Relaxed structures: Pm-3m Ba3SnO(100) on Fdd2 Y3Ge5(001)

5 cells of Ba3SnO(100) on 3 of Y3Ge5(001), with [012] along [310]; the film is strained by +0.7% and +0.2% in the plane and −0.1% along its normal. The learned potential PET-MAD placed the film on the substrate, for up to three pairs of terminations. DFT then relaxed up to 6 Å on each side of the interface, with the rest of the substrate held and the rest of the film rigid, and the same atoms of each slab alone.

The interface (45 Ba, 60 Ge, 15 O, 15 Sn and 36 Y atoms), relaxed in r2SCAN+rVV10:
171
Lattice="-8.6166 -8.6555 0 8.6166 -8.6555 0 0 0 43.2" pbc="T T F"
Ge 1.438 -15.715 7.446
Ge -4.306 -10.245 7.445
Ge 1.439 -10.245 7.445
Ge -1.434 -7.06 7.446
Ge 4.311 -7.06 7.446
Ge -1.434 -1.589 7.445
Y -7.135 -10.011 8.481
Y -1.39 -10.011 8.481
Y 4.354 -10.011 8.481
Y -4.351 -7.301 8.468
Y 1.394 -7.301 8.468
Y 7.138 -7.301 8.468
Y -4.307 -12.98 8.684
Y 1.438 -12.98 8.684
Y -1.434 -4.325 8.684
Ge -1.435 -12.983 9.345
Ge -4.308 -4.327 9.345
Ge 1.437 -4.327 9.345
Ge 1.263 -16.022 9.875
Ge -4.136 -9.943 9.875
Ge 1.608 -9.943 9.875
Ge -1.609 -7.366 9.875
Ge 4.135 -7.366 9.875
Ge -1.264 -1.287 9.875
Ge -2.784 -14.482 10.928
Ge -0.089 -11.485 10.928
Ge 5.655 -11.485 10.928
Ge -5.657 -5.827 10.928
Ge 0.088 -5.827 10.928
Ge 2.783 -2.83 10.928
Y -0.037 -14.431 12.01
Y -2.837 -11.534 12.007
Y 2.907 -11.534 12.007
Y -2.909 -5.776 12.01
Y 2.836 -5.776 12.01
Y 0.035 -2.878 12.007
Y -5.745 -8.655 12.095
Y -0.001 -8.655 12.095
Y 5.744 -8.655 12.095
Ge -2.872 -8.655 12.901
Ge 2.872 -8.655 12.901
Ge 0 0 12.901
Ge 2.526 -14.101 13.41
Ge -5.398 -11.866 13.41
Ge 0.346 -11.866 13.41
Ge -0.346 -5.446 13.41
Ge 5.398 -5.446 13.41
Ge -2.526 -3.21 13.41
Ge -1.441 -15.797 14.355
Ge -1.431 -10.169 14.355
Ge 4.314 -10.169 14.355
Ge -4.314 -7.142 14.355
Ge 1.431 -7.142 14.355
Ge 1.441 -1.514 14.355
Y 1.516 -10.093 15.445
Y -1.517 -7.218 15.445
Y -1.434 -12.99 15.527
Y -4.26 -10.026 15.53
Y 7.206 -10.035 15.525
Y -7.208 -7.276 15.525
Y 4.259 -7.285 15.53
Y 1.431 -4.32 15.526
Y -4.309 -4.327 15.566
Ge 1.419 -13.001 16.137
Ge -1.422 -4.309 16.139
Ge 4.306 -4.328 16.214
Ge 4.457 -10.056 16.817
Ge -7.095 -10.024 16.804
Ge -4.462 -7.257 16.817
Ge 7.091 -7.286 16.804
Ge -1.07 -9.675 16.879
Ge 1.065 -7.638 16.88
Ge -2.9 -11.524 17.764
Ge 2.893 -5.789 17.762
Ge 0.175 -14.437 17.918
Ge 2.78 -11.559 17.862
Ge -2.786 -5.754 17.862
Ge -0.181 -2.873 17.918
Ge 5.721 -8.674 18.557
Ge -5.73 -8.639 18.559
Y -0.033 -11.562 18.724
Y 0.026 -5.75 18.724
Y -2.92 -14.263 18.832
Y 2.912 -3.051 18.832
Y 8.613 -8.656 19.015
Y 2.869 -14.297 19.133
Y 2.806 -8.681 19.081
Y -2.814 -8.633 19.08
Y -2.876 -3.017 19.134
Ge -0.004 -8.656 19.497
Ge -3.164 -11.238 20.316
Ge 3.152 -6.074 20.314
Ge -0.529 -14.301 20.385
Ge 2.681 -11.448 20.358
Ge -2.691 -5.867 20.358
Ge 0.52 -3.012 20.385
Ba -5.864 -9.409 21.872
Ba 5.852 -7.904 21.871
Ba -0.449 -11.2 22.07
Ba 0.438 -6.11 22.071
Sn 4.303 -4.329 22.084
Sn 1.126 -14.874 22.345
Sn -1.135 -2.437 22.345
Ba 4.304 -12.983 22.499
Sn 2.634 -9.498 22.479
Sn -2.644 -7.816 22.479
Ba -1.678 -13.896 24.784
Ba -3.434 -10.418 24.795
Ba 8.611 -8.656 24.83
Ba 3.422 -6.893 24.794
Ba 1.666 -3.415 24.788
O -0.851 -11.273 24.87
O -6.037 -9.564 24.902
Ba -0.006 -8.656 24.946
O 6.024 -7.748 24.901
O 0.838 -6.039 24.871
Ba 5.214 -10.315 24.962
Ba -5.227 -6.996 24.961
O 4.302 -12.984 25.094
Ba 1.729 -12.078 25.054
Ba -1.74 -5.233 25.055
Sn 0.856 -14.715 27.607
Ba 4.303 -12.984 27.607
Ba -0.867 -11.253 27.607
Ba -6.037 -9.522 27.607
Sn 2.579 -9.522 27.607
Sn -2.591 -7.79 27.607
Ba 6.026 -7.79 27.607
Ba 0.856 -6.059 27.607
Sn 4.303 -4.328 27.607
Sn -0.867 -2.597 27.607
Ba -1.729 -13.849 30.322
O 4.303 -12.984 30.322
Ba 1.718 -12.118 30.322
O -0.867 -11.253 30.322
Ba -3.452 -10.387 30.322
Ba 5.164 -10.387 30.322
O -6.037 -9.522 30.322
Ba -0.006 -8.656 30.322
Ba 8.611 -8.656 30.322
O 6.026 -7.79 30.322
Ba -5.176 -6.925 30.322
Ba 3.441 -6.925 30.322
O 0.856 -6.059 30.322
Ba -1.729 -5.194 30.322
Ba 1.718 -3.463 30.322
Ba 4.3 -12.989 33.041
Ba -0.87 -11.258 33.041
Ba -6.04 -9.526 33.041
Ba 6.023 -7.795 33.041
Ba 0.853 -6.064 33.041
Sn 0.859 -14.719 33.23
Sn 2.582 -9.526 33.23
Sn -2.588 -7.795 33.23
Sn 4.305 -4.332 33.23
Sn -0.865 -2.601 33.23
O 4.303 -12.986 35.591
O -0.867 -11.255 35.591
O -6.037 -9.524 35.591
O 6.026 -7.793 35.591
O 0.856 -6.061 35.591
Ba -1.725 -13.861 35.758
Ba 1.715 -12.125 35.765
Ba -3.455 -10.394 35.765
Ba 5.168 -10.399 35.758
Ba -0.002 -8.668 35.758
Ba -5.172 -6.937 35.758
Ba 3.438 -6.932 35.765
Ba -1.732 -5.201 35.765
Ba 1.721 -3.475 35.758
Ba -0.009 -0.007 35.765

The strained slab of Pm-3m Ba3SnO(100) alone (45 Ba, 15 O and 15 Sn atoms), relaxed in r2SCAN+rVV10:
75
Lattice="-8.6166 -8.6555 0 8.6166 -8.6555 0 0 0 26.88" pbc="T T F"
Ba 4.301 -12.985 6.623
Ba -0.87 -11.254 6.621
Ba -6.039 -9.523 6.621
Ba 6.024 -7.792 6.621
Ba 0.854 -6.061 6.621
Sn 0.853 -14.716 7.125
Sn 2.577 -9.522 7.125
Sn -2.592 -7.792 7.125
Sn 4.301 -4.329 7.125
Sn -0.869 -2.598 7.125
Ba -1.731 -13.851 9.428
O 4.301 -12.985 9.357
Ba 1.716 -12.119 9.426
O -0.869 -11.254 9.359
Ba -3.453 -10.388 9.426
Ba 5.162 -10.388 9.427
O -6.039 -9.523 9.359
Ba -0.008 -8.657 9.427
Ba 8.609 -8.657 9.426
O 6.024 -7.792 9.359
Ba -5.178 -6.927 9.427
Ba 3.439 -6.926 9.426
O 0.854 -6.061 9.359
Ba -1.73 -5.195 9.426
Ba 1.716 -3.464 9.428
Sn 0.855 -14.717 12.155
Ba 4.302 -12.986 12.155
Ba -0.868 -11.255 12.155
Ba -6.038 -9.524 12.155
Sn 2.578 -9.524 12.155
Sn -2.592 -7.793 12.155
Ba 6.025 -7.793 12.155
Ba 0.855 -6.062 12.155
Sn 4.302 -4.331 12.155
Sn -0.868 -2.6 12.155
Ba -1.73 -13.852 14.87
O 4.302 -12.986 14.87
Ba 1.717 -12.121 14.87
O -0.868 -11.255 14.87
Ba -3.453 -10.389 14.87
Ba 5.163 -10.389 14.87
O -6.038 -9.524 14.87
Ba -0.007 -8.658 14.87
Ba 8.61 -8.658 14.87
O 6.025 -7.793 14.87
Ba -5.177 -6.927 14.87
Ba 3.44 -6.927 14.87
O 0.855 -6.062 14.87
Ba -1.73 -5.196 14.87
Ba 1.717 -3.465 14.87
Ba -0.871 -11.26 17.589
Ba -6.041 -9.529 17.589
Ba 6.022 -7.798 17.589
Ba 0.852 -6.067 17.589
Ba -4.318 -4.336 17.589
Sn 0.858 -14.721 17.779
Sn 2.581 -9.528 17.779
Sn -2.589 -7.797 17.779
Sn 4.304 -4.335 17.779
Sn -0.866 -2.604 17.779
O -0.868 -11.257 20.14
O -6.038 -9.526 20.14
O 6.025 -7.795 20.14
O 0.855 -6.064 20.14
O -4.315 -4.333 20.14
Ba -1.726 -13.864 20.307
Ba 1.714 -12.127 20.313
Ba -3.456 -10.396 20.313
Ba 5.167 -10.401 20.307
Ba -0.003 -8.67 20.307
Ba -5.173 -6.939 20.307
Ba 3.437 -6.934 20.313
Ba -1.733 -5.203 20.313
Ba 1.72 -3.477 20.307
Ba -0.01 -0.01 20.313

The interface (45 Ba, 60 Ge, 15 O, 15 Sn and 36 Y atoms), relaxed in r2SCAN+rVV10:
171
Lattice="-8.6166 -8.6555 0 8.6166 -8.6555 0 0 0 43.2" pbc="T T F"
Ge 1.438 -15.715 7.009
Ge -4.306 -10.245 7.008
Ge 1.439 -10.245 7.008
Ge -1.434 -7.06 7.009
Ge 4.311 -7.06 7.009
Ge -1.434 -1.589 7.008
Y -7.135 -10.011 8.044
Y -1.39 -10.011 8.044
Y 4.354 -10.011 8.044
Y -4.351 -7.301 8.031
Y 1.394 -7.301 8.031
Y 7.138 -7.301 8.031
Y -4.307 -12.98 8.247
Y 1.438 -12.98 8.247
Y -1.434 -4.325 8.247
Ge -1.435 -12.983 8.908
Ge -4.308 -4.327 8.908
Ge 1.437 -4.327 8.908
Ge 1.263 -16.022 9.438
Ge -4.136 -9.943 9.438
Ge 1.608 -9.943 9.438
Ge -1.609 -7.366 9.438
Ge 4.135 -7.366 9.438
Ge -1.264 -1.287 9.438
Ge -2.784 -14.482 10.491
Ge -0.089 -11.485 10.491
Ge 5.655 -11.485 10.491
Ge -5.657 -5.827 10.491
Ge 0.088 -5.827 10.491
Ge 2.783 -2.83 10.491
Y -0.037 -14.431 11.573
Y -2.837 -11.534 11.569
Y 2.907 -11.534 11.569
Y -2.909 -5.776 11.573
Y 2.836 -5.776 11.573
Y 0.035 -2.878 11.569
Y -5.745 -8.655 11.658
Y -0.001 -8.655 11.658
Y 5.744 -8.655 11.658
Ge -2.872 -8.655 12.464
Ge 2.872 -8.655 12.464
Ge 0 0 12.464
Ge 2.526 -14.101 12.973
Ge -5.398 -11.866 12.973
Ge 0.346 -11.866 12.973
Ge -0.346 -5.446 12.973
Ge 5.398 -5.446 12.973
Ge -2.526 -3.21 12.973
Ge -1.441 -15.797 13.918
Ge -1.431 -10.169 13.918
Ge 4.314 -10.169 13.918
Ge -4.314 -7.142 13.918
Ge 1.431 -7.142 13.918
Ge 1.441 -1.514 13.918
Y 1.351 -15.889 14.969
Y -4.214 -10.115 15.012
Y 1.53 -10.052 14.985
Y -1.506 -7.235 15.024
Y 4.214 -7.224 14.998
Y -1.337 -1.425 14.986
Y -1.455 -12.995 15.091
Y -4.306 -4.341 15.071
Y 1.456 -4.346 15.148
Ge 1.422 -12.982 15.898
Ge -1.487 -4.362 15.919
Ge 4.283 -4.399 16.013
Ge -6.788 -9.712 16.425
Ge 4.766 -9.713 16.444
Ge 1.171 -7.434 16.428
Ge -0.991 -9.728 16.454
Ge -4.735 -7.622 16.453
Ge 6.747 -7.617 16.474
Ge -0.058 -14.51 17.271
Ge 2.935 -11.467 17.26
Ge 0.021 -2.83 17.285
Ge -2.785 -11.475 17.379
Ge -2.948 -5.835 17.392
Ge 2.893 -5.75 17.667
Y 2.816 -14.319 18.39
Y 0.07 -11.611 18.436
Y 2.871 -8.721 18.434
Y -2.828 -14.35 18.524
Y -5.652 -11.461 18.499
Y -2.829 -8.661 18.463
Y -0.14 -5.734 18.488
Y -2.848 -2.94 18.489
Y -0.002 -0.011 18.532
Ge -5.705 -8.598 19.019
Ge 5.691 -8.615 19.016
Ge 0.065 -8.581 19.162
Ge 0.059 -14.477 19.676
Ge 2.908 -11.491 19.682
Ge -0.015 -2.847 19.734
Ge -2.707 -11.542 19.845
Ge -3.073 -5.809 19.883
Ge 1.661 -4.523 20.464
Ba 2.388 -7.207 22.136
Ba -6.152 -6.956 22.116
Ba 0.728 -10.675 22.217
Ba -2.645 -8.771 22.159
Ba 6.012 -8.896 22.259
Ba -0.943 -5.17 22.403
Ba -4.444 -12.355 22.523
Ba 4.234 -12.35 22.498
Ba -1.081 -13.963 22.581
Ba 1 -1.772 22.597
O -5.232 -9.544 22.74
O -0.043 -8.142 22.669
O 5.038 -6.25 22.693
O 1.605 -13.203 22.777
O -1.959 -2.729 22.768
Ba -0.088 -8 25.114
Sn -0.101 -16.598 25.174
Ba 1.638 -13.177 25.201
Sn -1.826 -11.424 25.219
Sn 3.33 -9.727 25.166
Ba -5.097 -9.505 25.182
Ba 4.94 -6.38 25.157
Sn -3.493 -6.189 25.21
Ba -1.806 -2.699 25.214
Sn 1.624 -4.48 25.258
Ba -0.956 -14.013 27.931
O 1.629 -13.147 27.931
Ba -4.402 -12.282 27.931
Ba 4.214 -12.282 27.931
Ba 0.768 -10.551 27.931
O -5.264 -9.685 27.931
Ba -2.679 -8.82 27.931
Ba 5.938 -8.82 27.931
O -0.094 -7.954 27.931
Ba -6.126 -7.088 27.931
Ba 2.491 -7.088 27.931
O 5.076 -6.223 27.931
Ba -0.956 -5.357 27.931
O -1.817 -2.761 27.931
Ba 0.768 -1.895 27.931
Sn -0.094 -16.61 30.646
Ba 1.629 -13.147 30.646
Sn -1.817 -11.416 30.646
Ba -5.264 -9.685 30.646
Sn 3.353 -9.685 30.646
Ba -0.094 -7.954 30.646
Sn -3.541 -6.223 30.646
Ba 5.076 -6.223 30.646
Sn 1.629 -4.492 30.646
Ba -1.817 -2.761 30.646
Ba -0.954 -14.012 33.338
Ba -4.403 -12.277 33.339
Ba 4.216 -12.281 33.338
Ba 0.767 -10.546 33.339
Ba -2.678 -8.819 33.338
Ba 5.937 -8.815 33.339
Ba -6.127 -7.084 33.339
Ba 2.492 -7.087 33.338
Ba -0.957 -5.353 33.339
Ba 0.769 -1.894 33.338
O 1.636 -13.151 33.486
O -5.258 -9.689 33.486
O -0.088 -7.958 33.486
O 5.082 -6.226 33.486
O -1.811 -2.764 33.486
Sn -0.093 -16.608 35.738
Sn -1.816 -11.415 35.738
Sn 3.354 -9.684 35.738
Sn -3.54 -6.222 35.738
Sn 1.63 -4.491 35.738
Ba 1.63 -13.15 36.212
Ba -5.263 -9.688 36.212
Ba -0.093 -7.957 36.212
Ba 5.077 -6.226 36.212
Ba -1.816 -2.764 36.212

The strained slab of Pm-3m Ba3SnO(100) alone (45 Ba, 15 O and 15 Sn atoms), relaxed in r2SCAN+rVV10:
75
Lattice="-8.6166 -8.6555 0 8.6166 -8.6555 0 0 0 26.88" pbc="T T F"
Ba -0.93 -14.034 6.53
Ba 4.244 -12.305 6.535
Ba -2.651 -8.845 6.527
Ba 2.521 -7.112 6.528
Ba 0.791 -1.922 6.529
Ba -4.375 -12.307 6.557
Ba 0.799 -10.582 6.551
Ba 5.968 -8.846 6.551
Ba -6.098 -7.118 6.556
Ba -0.924 -5.39 6.553
O 1.651 -13.165 6.75
O -5.238 -9.705 6.75
O -0.072 -7.971 6.749
O 5.099 -6.246 6.75
O -1.79 -2.778 6.75
Sn -0.066 -16.633 9.175
Sn -1.79 -11.44 9.173
Sn 3.38 -9.709 9.174
Sn -3.512 -6.246 9.174
Sn 1.657 -4.515 9.172
Ba 1.656 -13.17 9.309
Ba -5.236 -9.707 9.308
Ba -0.066 -7.979 9.307
Ba 5.103 -6.249 9.309
Ba -1.788 -2.784 9.309
Ba -0.926 -14.033 12.027
O 1.659 -13.168 12.027
Ba -4.373 -12.302 12.027
Ba 4.244 -12.302 12.027
Ba 0.797 -10.571 12.027
O -5.235 -9.705 12.027
Ba -2.65 -8.84 12.027
Ba 5.967 -8.84 12.027
O -0.065 -7.974 12.027
Ba -6.096 -7.109 12.027
Ba 2.52 -7.109 12.027
O 5.105 -6.243 12.027
Ba -0.926 -5.378 12.027
O -1.788 -2.781 12.027
Ba 0.797 -1.915 12.027
Sn -0.065 -16.63 14.741
Ba 1.659 -13.168 14.741
Sn -1.788 -11.437 14.741
Ba -5.235 -9.705 14.741
Sn 3.382 -9.705 14.741
Ba -0.065 -7.974 14.741
Sn -3.511 -6.243 14.741
Ba 5.105 -6.243 14.741
Sn 1.659 -4.512 14.741
Ba -1.788 -2.781 14.741
Ba -0.925 -14.032 17.433
Ba -4.374 -12.297 17.435
Ba 4.245 -12.301 17.433
Ba 0.796 -10.566 17.435
Ba -2.648 -8.839 17.433
Ba 5.966 -8.835 17.435
Ba -6.097 -7.104 17.435
Ba 2.522 -7.108 17.433
Ba -0.927 -5.373 17.435
Ba 0.798 -1.914 17.433
O 1.665 -13.171 17.582
O -5.228 -9.709 17.582
O -0.058 -7.978 17.582
O 5.112 -6.247 17.582
O -1.782 -2.785 17.582
Sn -0.064 -16.629 19.834
Sn -1.787 -11.435 19.834
Sn 3.383 -9.704 19.834
Sn -3.51 -6.242 19.834
Sn 1.66 -4.511 19.834
Ba 1.659 -13.171 20.307
Ba -5.234 -9.709 20.307
Ba -0.064 -7.977 20.307
Ba 5.106 -6.246 20.307
Ba -1.787 -2.784 20.307
